Relaxed point defects in Ge2As2O7 (P-1)

Each is one defect in a periodic cell, named by the atoms that it adds and removes. Nearby atoms may have rearranged, and its site needn't be the most stable one. Unless it was free, the lattice is the bulk crystal's, which may come from another functional.

One interstitial Ge atom (As16Ge17O56, charge +2), loosely relaxed in r2SCAN:
89
Lattice="-6.3435 -7.1526 -0.0249 -7.9881 7.7511 0.4423 1.7451 -0.1821 -13.2344" pbc="T T T"
O -1.353 1.323 -13.075
O -8.446 1.678 -12.748
O -6.385 -3.244 -12.434
O -4.089 0.649 -12.117
O -7.108 4.175 -12.022
Ge -6.869 -4.866 -11.886
Ge -3.115 -0.818 -11.884
O -11.169 1.04 -11.722
Ge -10.257 -0.453 -11.475
Ge -7.648 2.58 -11.458
O -5.502 -5.815 -11.283
O -4.205 -2.117 -11.333
As -5.983 -1.954 -11.236
As -3.761 -5.425 -11.077
As -4.534 1.863 -10.871
O -5.005 5.425 -10.865
As -6.789 5.556 -10.9
O -1.727 -0.667 -10.791
O -6.322 1.573 -10.847
O -1.795 2.492 -10.615
O -8.857 -0.349 -10.394
O -8.883 2.796 -10.18
O -6.053 -3.054 -9.751
O -4.339 0.667 -9.497
O -6.891 4.58 -9.357
Ge -7.645 -3.681 -9.247
O -11.598 1.358 -9.082
As -1.659 -0.781 -9.004
O -1.658 -2.59 -8.914
O 0.143 -0.533 -8.932
Ge -8.449 3.908 -8.855
O -8.777 -2.465 -8.658
As -8.782 -0.662 -8.647
O -6.979 -0.532 -8.582
Ge -5.589 0.523 -8.271
O -7.547 -4.947 -7.98
Ge -12.818 0.953 -7.887
O -5.908 2.115 -7.601
O -8.44 2.937 -7.364
O -5.001 -5.263 -7.289
O -4.834 -0.494 -6.967
Ge -3.206 -4.296 -6.736
As -5.709 -1.993 -6.666
O -12.009 -0.036 -6.648
As -6.681 -4.95 -6.451
As -7.073 2.506 -6.304
As -6.09 5.399 -6.297
O -0.622 0.5 -6.092
O -7.695 0.854 -5.943
O -4.254 -2.876 -5.769
O -7.546 5.692 -5.278
O -6.452 -1.628 -5.11
O -4.924 5.292 -4.959
Ge 0.163 -0.543 -4.86
Ge -6.948 -0.006 -4.566
O -11.123 2.953 -4.322
Ge -4.267 -3.533 -4.051
O -5.597 1.044 -4.147
As -3.8 1.137 -4.138
O -3.714 2.923 -3.982
As -10.978 1.024 -3.865
O -12.734 0.865 -3.787
O -1.03 -0.738 -3.59
Ge -4.907 4.163 -3.589
O -5.752 -4.288 -3.522
O -8.254 -0.228 -3.402
O -6.475 3.525 -3.048
O -3.801 -2.346 -2.838
O -3.691 0.7 -2.417
O -10.832 -1.897 -2.263
O -10.813 1.323 -2.137
As -8.09 -1.428 -2.03
O -6.3 -1.137 -2.02
As -5.801 -5.175 -1.887
O -7.568 -4.997 -1.853
As -8.863 5.896 -1.701
As -6.519 2.396 -1.603
O -8.3 2.581 -1.51
O -7.126 6.241 -1.475
Ge -4.953 -2.12 -1.443
Ge -2.336 0.864 -1.297
O -1.424 -0.615 -0.983
Ge -9.425 1.306 -1.004
O -5.391 -3.743 -0.884
Ge -5.719 5.319 -0.933
O -8.556 -0.222 -0.795
O -6.085 3.666 -0.395
O -4.141 -1.217 -0.172
O -11.27 -0.85 0.262

One interstitial Ge atom (As16Ge17O56, charge +3, atomic moments summing to 0.8 μB), loosely relaxed in r2SCAN:
89
Lattice="-6.3435 -7.1526 -0.0249 -7.9881 7.7511 0.4423 1.7451 -0.1821 -13.2344" pbc="T T T"
O -1.352 1.312 -13.086
O -8.525 1.519 -12.671
O -6.436 -3.234 -12.36
Ge -7.328 2.837 -12.407
O -7.105 4.561 -12.369
O -3.958 0.75 -11.99
Ge -6.88 -4.893 -11.896
Ge -3.118 -0.817 -11.759
O -11.145 1.291 -11.8
Ge -10.179 -0.149 -11.603
O -6.285 1.826 -11.272
O -5.519 -5.793 -11.221
O -4.263 -2.054 -11.195
As -6.034 -1.963 -11.159
O -4.876 5.627 -11.14
As -6.67 5.8 -11.058
As -3.804 -5.393 -10.936
As -4.381 1.932 -10.772
O -1.729 -0.683 -10.681
O -1.782 2.411 -10.571
O -8.572 2.898 -10.581
O -8.93 0.017 -10.233
Ge -7.664 1.393 -9.966
O -6.073 -3.032 -9.669
O -6.739 4.676 -9.632
O -4.571 0.697 -9.479
Ge -7.609 -3.774 -9.203
O -11.615 1.078 -9.207
Ge -8.313 4.017 -9.151
O -1.566 -2.708 -8.953
O -8.816 -2.464 -8.954
As -1.6 -0.881 -8.903
O 0.173 -0.696 -8.933
O -7.006 -0.413 -8.578
As -8.77 -0.849 -8.366
O -8.171 2.57 -8.051
Ge -5.469 0.412 -7.988
Ge -12.786 0.834 -7.9
O -7.745 -4.782 -7.781
O -5.148 -5.359 -7.598
O -5.779 1.929 -7.148
O -4.5 -0.655 -7.011
O -11.965 -0.171 -6.677
As -6.51 -4.982 -6.482
As -5.166 -2.228 -6.432
As -7.327 2.432 -6.397
As -6.194 5.344 -6.216
O -0.699 0.523 -6.089
O -7.953 0.831 -5.975
O -6.703 -1.601 -5.741
O -7.632 5.746 -5.248
O -4.188 -2.197 -4.968
Ge 0.142 -0.455 -4.861
O -5.091 5.219 -4.823
Ge -7.064 -0.177 -4.747
O -5.776 0.88 -4.166
As -3.965 1.016 -4.138
As -10.991 1.23 -3.958
O -3.939 2.805 -3.977
O -10.956 3.025 -3.994
O -12.767 1.055 -3.927
Ge -4.065 -3.513 -3.78
O -8.261 -0.561 -3.518
O -0.95 -0.626 -3.496
Ge -5.044 4.067 -3.487
O -5.675 -4.121 -3.328
O -6.621 3.49 -2.806
O -3.81 0.652 -2.391
O -3.567 -2.632 -2.316
O -10.828 -2.07 -2.149
As -7.986 -1.645 -2.094
O -10.87 1.108 -2.143
O -6.228 -1.304 -2.047
O -7.636 -5.022 -1.931
As -5.854 -5.154 -1.837
As -8.815 5.948 -1.682
Ge -2.393 0.851 -1.354
As -6.564 2.421 -1.347
O -7.076 6.332 -1.273
Ge -4.954 -2.256 -1.249
O -1.492 -0.622 -0.966
O -8.41 -0.336 -0.871
Ge -9.664 0.874 -0.918
O -8.425 2.481 -0.874
Ge -5.692 5.352 -0.847
O -5.593 -3.798 -0.644
O -6.107 3.725 -0.186
O -4.204 -1.228 -0.033
O -11.093 -0.672 0.193

One interstitial Ge atom (As16Ge17O56, charge +1, atomic moments summing to 0.8 μB), loosely relaxed in r2SCAN:
89
Lattice="-6.3435 -7.1526 -0.0249 -7.9881 7.7511 0.4423 1.7451 -0.1821 -13.2344" pbc="T T T"
O -1.233 1.448 -13.087
O -8.538 1.747 -12.858
O -6.331 -3.194 -12.34
O -4.044 0.715 -12.073
O -7.167 4.23 -12.093
Ge -6.839 -4.809 -11.806
Ge -3.129 -0.783 -11.803
O -11.23 1.036 -11.7
Ge -7.687 2.61 -11.58
Ge -10.292 -0.451 -11.511
O -4.2 -2.056 -11.163
O -5.515 -5.776 -11.135
As -5.978 -1.909 -11.124
As -3.755 -5.438 -11.009
O -6.355 1.582 -11.028
O -5.031 5.407 -10.929
As -6.812 5.551 -10.915
As -4.589 1.88 -10.831
O -1.726 -0.635 -10.73
O -1.797 2.534 -10.567
O -8.889 -0.359 -10.438
O -8.914 2.797 -10.289
O -6.073 -3.025 -9.656
O -4.425 0.635 -9.495
O -6.88 4.493 -9.423
Ge -7.674 -3.652 -9.175
O -11.582 1.288 -9.056
As -1.655 -0.849 -8.961
O -1.616 -2.654 -8.93
O 0.138 -0.606 -8.914
Ge -8.444 3.831 -8.917
As -8.786 -0.613 -8.673
O -6.997 -0.479 -8.651
O -8.814 -2.416 -8.649
Ge -5.579 0.46 -8.182
O -7.65 -4.893 -7.888
Ge -12.841 0.916 -7.885
O -5.827 2.067 -7.498
O -8.416 2.736 -7.513
O -5.086 -5.306 -7.343
O -4.801 -0.556 -6.915
Ge -3.206 -4.37 -6.81
O -12.056 -0.098 -6.65
As -5.567 -2.112 -6.515
As -6.689 -4.984 -6.407
As -7.116 2.443 -6.321
As -6.225 5.351 -6.335
O -0.697 0.467 -6.086
O -7.635 0.758 -5.967
O -4.113 -2.937 -5.705
O -7.639 5.654 -5.27
O -5.006 5.15 -5.07
O -6.365 -1.675 -5.005
Ge 0.09 -0.574 -4.847
O -11.033 2.594 -4.672
Ge -6.895 -0.047 -4.545
O -5.573 1.036 -4.118
As -3.774 1.134 -4.093
As -11.019 0.869 -3.998
O -3.708 2.931 -4.04
Ge -3.787 -3.502 -3.86
O -12.804 0.825 -3.815
O -1.13 -0.778 -3.601
Ge -4.943 4.123 -3.632
O -5.382 -4.237 -3.458
O -8.23 -0.219 -3.408
O -6.489 3.47 -3.057
O -3.871 -1.997 -2.798
O -10.897 -1.877 -2.343
O -3.668 0.873 -2.343
O -10.8 1.434 -2.305
O -7.439 -4.962 -2.027
As -8.119 -1.398 -2.007
As -5.639 -5.104 -1.895
O -6.376 -1.041 -1.843
As -8.955 5.926 -1.671
As -6.531 2.379 -1.584
O -8.299 2.611 -1.471
O -7.19 6.2 -1.546
Ge -4.969 -2.019 -1.399
Ge -2.229 1 -1.322
Ge -9.497 1.351 -1.102
O -1.405 -0.525 -0.972
Ge -5.764 5.325 -0.99
O -5.356 -3.663 -0.845
O -8.69 -0.195 -0.821
O -6.057 3.672 -0.413
O -4.167 -1.17 -0.077
O -11.341 -0.803 0.192

O in place of one As atom (As15Ge16O57, charge +1), loosely relaxed in r2SCAN:
88
Lattice="-6.3435 -7.1526 -0.0249 -7.9881 7.7511 0.4423 1.7451 -0.1821 -13.2344" pbc="T T T"
O -1.272 1.401 -12.893
O -8.425 1.667 -12.78
O -4.073 0.439 -12.152
O -6.606 -3.244 -12.095
O -7.074 4.221 -12.091
Ge -3.122 -1.042 -11.917
O -11.166 0.958 -11.775
Ge -6.829 -4.924 -11.576
Ge -7.585 2.604 -11.556
Ge -10.201 -0.5 -11.515
O -4.217 -2.281 -11.254
O -5.402 -5.841 -11.107
As -3.631 -5.515 -11.078
As -5.965 -1.949 -11.027
O -6.238 1.603 -10.987
As -4.449 1.738 -10.953
O -1.7 -0.794 -10.884
O -4.936 5.366 -10.893
As -6.716 5.544 -10.909
O -8.813 -0.295 -10.444
O -8.844 2.807 -10.303
O -1.544 2.235 -10.082
O -5.971 -2.998 -9.517
O -4.365 0.624 -9.522
O -6.863 4.524 -9.408
As -1.642 -0.862 -9.084
O -11.451 1.172 -9.137
Ge -7.54 -3.595 -8.956
O -1.634 -2.638 -8.97
O 0.152 -0.603 -8.932
Ge -8.44 3.86 -8.926
O -8.796 -2.392 -8.795
As -8.727 -0.586 -8.679
O -6.936 -0.463 -8.627
Ge -5.565 0.585 -8.221
Ge -12.736 0.85 -7.997
O -5.083 -5.313 -7.596
O -5.903 2.205 -7.624
O -8.489 2.801 -7.512
O -7.526 -4.246 -7.252
O -4.721 -0.244 -6.879
O -12.056 -0.068 -6.641
As -5.208 -1.914 -6.52
As -6.301 -5.082 -6.417
As -7.153 2.549 -6.374
As -6.287 5.416 -6.283
O -7.642 0.883 -5.992
O -0.652 0.61 -5.889
O -3.882 -2.198 -5.324
O -6.483 -1.587 -5.298
O -4.958 5.081 -5.163
O -5.803 -4.188 -5.062
O -7.557 5.771 -5.06
Ge 0.153 -0.482 -4.632
Ge -6.883 -0.008 -4.645
Ge -4.171 -3.64 -4.341
O -10.957 2.888 -4.227
O -5.545 0.988 -4.06
As -3.756 1.132 -4.02
As -10.99 1.112 -3.895
O -3.707 2.922 -3.875
O -12.793 1.087 -3.773
Ge -4.971 4.131 -3.673
O -1.148 -0.669 -3.473
O -8.178 -0.175 -3.45
O -6.536 3.476 -3.145
O -4.179 -3.157 -2.654
O -10.958 -1.833 -2.413
O -3.655 0.788 -2.256
As -8.176 -1.416 -2.125
O -10.834 1.188 -2.129
O -7.598 -4.841 -1.995
O -6.37 -1.364 -2.04
As -6.576 2.389 -1.679
O -6.215 -4.964 -1.589
As -8.974 5.999 -1.57
O -7.201 6.231 -1.56
O -8.343 2.604 -1.544
Ge -5.219 -2.516 -1.375
Ge -2.283 1.02 -1.171
Ge -9.445 1.295 -1.056
Ge -5.766 5.338 -1.021
O -8.515 -0.206 -0.852
O -1.372 -0.454 -0.839
O -5.968 -3.973 -0.555
O -6.097 3.676 -0.499
O -4.265 -1.612 -0.185
O -11.271 -0.893 0.192

O in place of one As atom (As15Ge16O57, charge -1), loosely relaxed in r2SCAN:
88
Lattice="-6.3435 -7.1526 -0.0249 -7.9881 7.7511 0.4423 1.7451 -0.1821 -13.2344" pbc="T T T"
O -1.068 1.188 -12.754
O -5.984 -3.675 -12.073
O -3.919 0.745 -12.115
O -7.417 4.186 -12.102
Ge -3.097 -0.773 -11.73
Ge -10.305 -0.72 -11.569
O -11.394 0.743 -11.579
Ge -7.71 2.499 -11.623
Ge -6.767 -5.117 -11.36
O -6.266 1.528 -11.341
As -5.953 -2.129 -11.179
O -5.1 5.118 -11.167
O -4.176 -2.014 -11.06
As -6.856 5.466 -10.962
As -4.561 1.918 -10.934
O -1.773 -0.568 -10.586
O -8.904 -0.546 -10.533
O -1.876 2.698 -10.474
O -5.79 -6.091 -10.326
O -11.208 1.403 -10.33
O -8.741 2.491 -10.182
O -6.132 -2.884 -9.524
O -4.438 0.751 -9.531
O -6.926 4.437 -9.464
O -11.538 0.482 -9.254
O -1.821 -2.887 -9.226
Ge -7.743 -3.502 -9.068
As -1.827 -1.122 -8.882
Ge -8.478 3.73 -8.94
Ge -5.12 -6.859 -8.788
O -7.011 -0.293 -8.829
As -8.798 -0.459 -8.738
O -0.086 -0.956 -8.59
O -8.859 -2.241 -8.528
Ge -5.615 0.591 -8.229
O -5.147 -5.375 -7.772
O -7.74 -4.641 -7.718
O -5.896 2.211 -7.586
O -8.477 2.866 -7.394
O -4.867 -0.329 -6.894
O -12.212 -0.028 -6.883
As -6.379 -4.909 -6.598
As -5.338 -2.03 -6.55
As -6.307 5.504 -6.408
As -7.108 2.567 -6.315
O -0.709 0.661 -6.094
O -7.604 0.869 -5.967
O -4.024 -2.314 -5.383
O -6.593 -1.693 -5.308
O -4.972 5.2 -5.192
O -7.535 5.823 -5.106
Ge 0.165 -0.321 -4.904
Ge -6.864 -0.075 -4.657
O -3.769 2.856 -4.149
O -5.49 0.816 -4.007
As -3.707 1.074 -3.995
O -12.783 1.272 -3.984
As -10.997 1.39 -3.984
Ge -4.094 -3.305 -3.916
O -10.894 3.176 -3.756
Ge -4.975 4.106 -3.81
O -1.015 -0.483 -3.588
O -5.659 -3.946 -3.352
O -8.086 -0.234 -3.388
O -6.53 3.431 -3.23
O -3.685 -2.161 -2.601
O -10.833 -2.065 -2.419
O -10.86 0.977 -2.246
O -3.602 0.978 -2.195
As -7.999 -1.441 -2.031
As -5.686 -5.043 -1.877
As -8.845 6.048 -1.826
O -7.459 -4.865 -1.738
O -6.268 -1.123 -1.676
As -6.621 2.369 -1.742
O -8.409 2.492 -1.692
O -7.064 6.306 -1.744
Ge -4.858 -2.098 -1.248
Ge -2.191 0.997 -1.119
Ge -9.512 1.209 -1.13
Ge -5.746 5.294 -1.15
O -1.29 -0.532 -0.988
O -8.615 -0.287 -0.819
O -5.205 -3.753 -0.733
O -6.285 3.705 -0.571
O -4.057 -1.238 0.053
O -11.31 -0.953 0.118
O -10.312 1.832 0.324

O in place of one As atom (As15Ge16O57, charge -3), loosely relaxed in r2SCAN:
88
Lattice="-6.3435 -7.1526 -0.0249 -7.9881 7.7511 0.4423 1.7451 -0.1821 -13.2344" pbc="T T T"
O -9.807 -0.914 -12.928
O -1.116 1.211 -12.793
O -6.529 -3.131 -12.403
O -7.613 4.109 -12.234
O -3.891 0.742 -12.121
O -11.446 1.216 -12.059
Ge -3.103 -0.849 -11.887
Ge -6.837 -4.733 -11.691
Ge -7.801 2.446 -11.663
O -6.29 1.543 -11.468
O -5.458 5.403 -11.535
Ge -10.742 -0.283 -11.358
O -4.328 -2 -11.308
As -6.089 -1.743 -11.322
As -7.16 5.421 -11.088
As -4.594 1.898 -10.972
O -5.354 -5.21 -10.829
O -1.838 -0.746 -10.647
O -9.114 -0.431 -10.555
O -1.843 2.693 -10.503
O 0.501 0.606 -10.395
O -8.85 2.387 -10.219
O -6.22 -2.634 -9.738
O -6.952 4.241 -9.653
O -4.547 0.73 -9.574
O -11.426 0.018 -9.538
Ge -7.714 -3.4 -9.165
O -1.807 -2.992 -9.199
Ge -8.476 3.613 -8.975
As -1.686 -1.205 -8.94
As -9.004 -0.422 -8.785
O -7.158 -0.157 -8.818
O 0.087 -1.211 -8.733
O -8.924 -2.239 -8.611
Ge -12.818 0.556 -8.543
Ge -5.696 0.595 -8.241
O -4.944 -5.607 -8.075
O -7.452 -4.474 -7.787
O -5.834 2.215 -7.519
O -8.42 2.758 -7.413
O -4.838 -0.297 -6.944
O -12.044 -0.137 -6.908
As -6.018 -4.992 -6.847
As -5.186 -2.015 -6.563
As -7.068 2.559 -6.274
As -6.175 5.459 -6.295
O -0.559 0.709 -6.215
O -7.475 0.858 -5.845
O -6.499 -1.707 -5.385
O -3.903 -2.201 -5.343
O -7.53 5.871 -5.165
Ge 0.2 -0.267 -4.938
O -4.98 5.345 -4.913
Ge -6.692 -0.132 -4.585
O -3.834 2.921 -4.179
As -3.546 1.162 -3.994
O -12.772 1.341 -3.988
As -10.989 1.474 -4.02
Ge -4.011 -3.142 -3.815
O -5.272 0.617 -3.84
O -10.925 3.235 -3.723
O -0.995 -0.462 -3.64
Ge -4.974 4.155 -3.598
O -7.873 -0.334 -3.299
O -6.514 3.355 -3.169
O -5.499 -3.406 -2.92
O -3.412 -2.083 -2.495
O -10.772 0.892 -2.348
O -3.248 1.227 -2.237
O -10.851 -2.156 -2.129
As -7.922 -1.591 -1.951
As -8.833 5.97 -1.94
O -7.054 6.242 -1.854
O -8.392 2.394 -1.679
As -6.606 2.38 -1.622
Ge -4.825 -2.417 -1.322
O -6.303 -1.354 -1.3
Ge -9.498 1.098 -1.147
O -6.953 -5.146 -1.039
O -1.305 -0.735 -1.001
Ge -1.984 0.903 -1.026
As -5.166 -5.549 -0.886
Ge -5.817 5.378 -0.907
O -8.636 -0.401 -0.801
O -6.409 3.741 -0.465
O -4.773 -3.9 -0.289
O -4.054 -1.282 -0.083
O -10.345 1.764 0.257

O in place of one As atom (As15Ge16O57, charge -2, atomic moments summing to 0.9 μB), loosely relaxed in r2SCAN:
88
Lattice="-6.3435 -7.1526 -0.0249 -7.9881 7.7511 0.4423 1.7451 -0.1821 -13.2344" pbc="T T T"
O -1.157 1.195 -12.838
O -6.517 -3.08 -12.462
O -7.613 4.144 -12.195
O -3.913 0.752 -12.12
O -11.45 1.211 -12.047
Ge -3.096 -0.823 -11.892
Ge -6.936 -4.664 -11.832
Ge -7.81 2.469 -11.657
O -5.416 5.384 -11.507
Ge -10.708 -0.294 -11.405
O -6.307 1.557 -11.443
O -4.316 -1.992 -11.319
As -6.065 -1.727 -11.301
As -7.116 5.438 -11.058
As -4.611 1.897 -10.953
O -5.404 -5.256 -10.915
O -1.847 -0.681 -10.633
O -9.111 -0.414 -10.557
O 0.535 0.677 -10.478
O -1.838 2.682 -10.546
O -8.847 2.406 -10.206
O -6.182 -2.743 -9.788
O -11.472 0.034 -9.555
O -4.563 0.701 -9.576
O -6.952 4.286 -9.61
Ge -7.707 -3.425 -9.187
O -1.794 -2.95 -9.214
Ge -8.481 3.63 -8.964
As -1.703 -1.174 -8.935
O 0.08 -1.124 -8.753
As -8.971 -0.445 -8.79
O -7.137 -0.246 -8.821
O -8.918 -2.266 -8.656
Ge -12.742 0.487 -8.431
O -4.995 -5.623 -8.163
Ge -5.702 0.572 -8.235
O -7.471 -4.536 -7.835
O -5.888 2.199 -7.553
O -8.456 2.777 -7.402
As -6.041 -5.021 -6.873
O -4.855 -0.307 -6.928
O -12.002 -0.151 -6.843
As -5.221 -2.021 -6.531
As -7.095 2.543 -6.277
O -0.544 0.678 -6.23
As -6.145 5.425 -6.233
O -7.496 0.845 -5.857
O -6.526 -1.707 -5.351
O -3.93 -2.215 -5.327
O -7.512 5.863 -5.145
Ge 0.216 -0.271 -4.923
O -4.957 5.338 -4.877
Ge -6.712 -0.12 -4.574
O -3.815 2.911 -4.204
As -3.553 1.148 -4.031
O -12.766 1.356 -3.996
As -10.974 1.474 -4
O -5.282 0.637 -3.859
Ge -4.006 -3.156 -3.795
O -10.909 3.235 -3.72
O -0.99 -0.466 -3.637
Ge -4.944 4.127 -3.576
O -7.879 -0.292 -3.273
O -6.497 3.352 -3.156
O -5.483 -3.439 -2.884
O -3.41 -2.085 -2.484
O -10.782 0.902 -2.322
O -3.246 1.222 -2.271
O -10.821 -2.171 -2.115
As -7.918 -1.562 -1.939
As -8.822 5.955 -1.948
O -7.044 6.235 -1.859
O -8.391 2.413 -1.66
As -6.605 2.374 -1.61
Ge -4.822 -2.413 -1.311
O -6.29 -1.338 -1.3
Ge -1.991 0.88 -1.07
Ge -9.495 1.114 -1.134
O -6.986 -5.138 -0.957
O -1.289 -0.74 -1.008
As -5.189 -5.526 -0.874
Ge -5.805 5.368 -0.92
O -8.626 -0.378 -0.774
O -6.391 3.739 -0.454
O -4.794 -3.892 -0.26
O -4.04 -1.278 -0.071
O -11.537 -0.728 0.286
O -10.352 1.79 0.265

O in place of one Ge atom (As16Ge15O57, charge +2), loosely relaxed in r2SCAN:
88
Lattice="-6.3435 -7.1526 -0.0249 -7.9881 7.7511 0.4423 1.7451 -0.1821 -13.2344" pbc="T T T"
O -2.408 -1.975 -12.662
O -4.502 1.061 -12.452
O -6.369 -3.144 -12.368
O -7.105 4.013 -12.057
Ge -6.965 -4.82 -11.906
O -11.39 0.989 -11.856
O -3.259 -1.395 -11.709
Ge -10.337 -0.39 -11.579
Ge -7.904 2.459 -11.584
O 0.189 -1.38 -11.274
O -5.663 -5.731 -11.113
As -3.853 -5.505 -11.089
As -5.751 -2.091 -11.125
As -5.291 0.596 -11.123
O -3.997 -2.482 -10.987
As -6.694 5.096 -10.789
O -5.057 5.449 -10.849
O -6.676 1.509 -10.687
O -1.917 2.641 -10.713
O -8.988 -0.221 -10.458
O -9.084 2.829 -10.323
As -0.924 -0.853 -9.849
O -6.177 -2.933 -9.665
O -4.591 0.456 -9.548
Ge -7.826 -3.628 -9.269
O -1.516 -2.46 -9.337
O -6.872 4.23 -9.321
O -11.576 1.135 -9.244
Ge -8.589 3.787 -8.896
O -8.974 -2.373 -8.839
O 0.379 -0.81 -8.662
As -8.879 -0.596 -8.687
O -7.08 -0.527 -8.698
Ge -5.733 0.447 -8.108
O -7.721 -4.81 -7.98
Ge -12.643 0.936 -7.851
O -5.108 -5.235 -7.667
O -6.061 2.085 -7.586
O -8.656 2.821 -7.45
O -4.799 -0.372 -6.861
As -6.545 -4.904 -6.625
O -11.799 0.009 -6.597
As -5.196 -2.036 -6.288
As -7.266 2.524 -6.312
O -0.64 0.577 -6.206
As -6.029 5.486 -6.219
O -7.827 0.891 -5.891
O -6.692 -1.621 -5.401
O -7.345 5.867 -5.068
O -4.77 5.206 -5.008
O -4.114 -1.936 -4.869
Ge 0.209 -0.291 -4.9
Ge -6.946 -0.044 -4.637
O -5.572 0.988 -4.246
As -3.769 1.059 -4.192
O -12.805 1.401 -4.004
As -11.01 1.509 -3.997
O -3.669 2.84 -3.994
O -10.926 3.295 -3.785
Ge -4.052 -3.227 -3.646
O -1.002 -0.496 -3.627
Ge -4.839 4.1 -3.628
O -5.683 -3.814 -3.228
O -7.985 -0.207 -3.221
O -6.453 3.516 -3.143
O -3.708 0.642 -2.443
O -10.744 -2.029 -2.252
O -10.86 1.06 -2.259
O -3.62 -2.426 -2.103
O -7.602 -4.946 -1.99
As -5.829 -5.11 -1.949
As -7.953 -1.442 -1.884
As -8.794 6.054 -1.842
O -7.037 6.431 -1.69
O -8.371 2.535 -1.641
As -6.568 2.467 -1.636
O -6.241 -1.136 -1.351
Ge -2.322 0.909 -1.395
Ge -9.473 1.232 -1.197
Ge -5.741 5.387 -1.089
Ge -4.999 -2.321 -0.974
O -1.395 -0.557 -1.024
O -8.638 -0.257 -0.718
O -5.575 -3.948 -0.569
O -6.35 3.836 -0.493
O -3.078 1.594 0.067
O -11.346 -0.902 0.239
O -10.316 1.812 0.298

O in place of one Ge atom (As16Ge15O57, charge +4), loosely relaxed in r2SCAN:
88
Lattice="-6.3435 -7.1526 -0.0249 -7.9881 7.7511 0.4423 1.7451 -0.1821 -13.2344" pbc="T T T"
O -9.571 -1.087 -12.918
O -2.411 -1.908 -12.787
O -8.442 1.562 -12.838
O -6.63 -3.202 -12.499
O -4.327 0.907 -12.372
O -7.114 4.173 -12.094
Ge -7.073 -4.867 -11.957
O -11.331 1.094 -11.874
O -3.268 -1.646 -11.735
O -4.193 -2.679 -11.631
Ge -7.873 2.609 -11.609
Ge -10.305 -0.311 -11.538
As -6.023 -2.044 -11.328
O 0.097 -1.26 -11.252
O -5.674 -5.687 -11.199
As -3.909 -5.453 -11.115
As -5.04 1.093 -10.945
As -6.743 5.249 -10.792
O -5.101 5.588 -10.821
O -1.989 2.509 -10.691
O -6.515 1.842 -10.645
O -8.975 -0.13 -10.401
O -9.088 2.942 -10.38
O -6.209 -2.999 -9.856
As -0.974 -0.786 -9.766
O -4.516 0.603 -9.42
Ge -7.804 -3.669 -9.322
O -1.562 -2.404 -9.297
O -11.602 1.235 -9.26
O -6.917 4.355 -9.336
O -8.921 -2.379 -8.904
Ge -8.616 3.854 -8.909
As -8.829 -0.612 -8.661
O -7.014 -0.479 -8.74
O 0.36 -0.731 -8.617
O -7.655 -4.835 -8.013
Ge -5.747 0.493 -8.008
Ge -12.617 0.969 -7.83
O -5.036 -5.223 -7.562
O -6.032 2.139 -7.487
O -8.664 2.794 -7.528
O -4.779 -0.383 -6.829
As -6.533 -4.887 -6.63
O -11.731 -0.007 -6.646
As -5.245 -2.038 -6.279
As -7.339 2.571 -6.31
As -5.976 5.481 -6.237
O -0.652 0.627 -6.131
O -7.834 0.901 -5.924
O -6.715 -1.605 -5.372
O -7.346 5.866 -5.158
O -4.759 5.219 -4.971
O -4.119 -2.041 -4.909
Ge 0.217 -0.329 -4.899
Ge -7.004 -0.023 -4.634
O -5.634 1.003 -4.181
As -3.843 1.067 -4.156
O -12.772 1.294 -3.932
As -10.981 1.405 -3.945
O -3.683 2.823 -3.859
O -10.893 3.198 -3.858
Ge -4.032 -3.348 -3.706
O -0.96 -0.565 -3.603
Ge -4.833 4.13 -3.583
O -5.67 -3.961 -3.296
O -8.058 -0.195 -3.234
O -6.454 3.538 -3.096
O -3.713 0.525 -2.461
O -3.612 -2.543 -2.164
O -10.745 -1.997 -2.211
O -10.848 1.102 -2.17
As -5.84 -5.214 -1.998
O -7.604 -5.072 -1.971
As -7.997 -1.487 -1.951
As -8.777 5.958 -1.84
O -8.321 2.51 -1.561
As -6.537 2.457 -1.641
O -7.047 6.356 -1.559
O -6.241 -1.25 -1.502
Ge -2.342 0.784 -1.379
Ge -5.011 -2.423 -1.075
Ge -9.425 1.185 -1.144
O -1.439 -0.692 -1.018
Ge -5.707 5.355 -0.991
O -8.595 -0.32 -0.726
O -5.518 -4.066 -0.631
O -6.225 3.744 -0.432
O -3.135 1.437 0.071
